Relaxed structures: SrFI on PdSe2

In the stack, the two sheets are strained by up to about 3% to share a cell.

The stack (F18I18Pd10Se20Sr18), relaxed in r2SCAN+rVV10:
84
Lattice="12.6747 0 0 0.183 12.8099 0 0 0 25.0672" pbc="T T F"
Se 3.673 8.571 6.95
Se 6.11 0.866 6.982
Se 11.002 1.596 6.972
Se 1.068 3.433 6.972
Se 5.97 4.169 6.966
Se 8.709 5.989 6.982
Se 0.931 6.733 6.973
Se 8.563 9.288 6.99
Se 11.32 11.112 6.986
Se 3.542 11.851 6.97
Pd 3.826 1.278 7.757
Pd 7.64 2.561 7.772
Pd 11.46 3.834 7.763
Pd 2.604 5.128 7.759
Pd 6.428 6.406 7.77
Pd 10.243 7.685 7.762
Pd 1.396 8.969 7.776
Pd 5.213 10.25 7.776
Pd 9.037 11.524 7.771
Pd 0.185 12.804 7.769
Se 9.328 0.953 8.538
Se 1.547 1.691 8.526
Se 4.29 3.529 8.527
Se 11.917 6.079 8.519
Se 4.134 6.836 8.512
Se 9.177 4.257 8.552
Se 6.891 8.643 8.564
Se 11.781 9.374 8.552
Se 1.876 11.211 8.553
Se 6.754 11.948 8.558
I 0.32 2.315 12.105
I 4.561 2.285 12.105
I 8.779 2.315 12.103
I 0.424 6.587 12.111
I 4.642 6.557 12.133
I 8.857 6.58 12.063
I 4.682 10.836 12.064
I 8.915 10.846 12.059
I 0.458 10.851 12.096
Sr 2.423 0.169 13.733
Sr 6.647 0.165 13.729
Sr 10.87 0.17 13.731
Sr 2.483 4.437 13.738
Sr 6.712 4.439 13.736
Sr 10.932 4.443 13.734
Sr 2.545 8.712 13.735
Sr 6.773 8.712 13.728
Sr 10.992 8.71 13.73
F 0.311 0.168 15.069
F 4.536 0.166 15.07
F 8.759 0.168 15.067
F 2.451 2.305 15.064
F 6.679 2.305 15.065
F 10.899 2.305 15.066
F 0.372 4.439 15.073
F 4.597 4.437 15.072
F 8.82 4.441 15.07
F 2.515 6.574 15.068
F 6.744 6.575 15.065
F 10.963 6.575 15.064
F 0.433 8.714 15.069
F 4.658 8.712 15.068
F 8.881 8.712 15.067
F 2.574 10.844 15.064
F 6.802 10.843 15.064
F 11.024 10.844 15.062
Sr 0.34 2.304 16.402
Sr 4.566 2.305 16.402
Sr 8.789 2.305 16.403
Sr 0.402 6.576 16.401
Sr 4.627 6.574 16.401
Sr 8.851 6.575 16.404
Sr 0.462 10.845 16.404
Sr 4.687 10.844 16.404
Sr 8.913 10.845 16.404
I 2.423 0.17 18.044
I 6.647 0.169 18.045
I 10.872 0.17 18.045
I 2.484 4.44 18.045
I 6.708 4.44 18.045
I 10.934 4.44 18.045
I 2.544 8.71 18.045
I 6.77 8.71 18.045
I 10.994 8.709 18.044
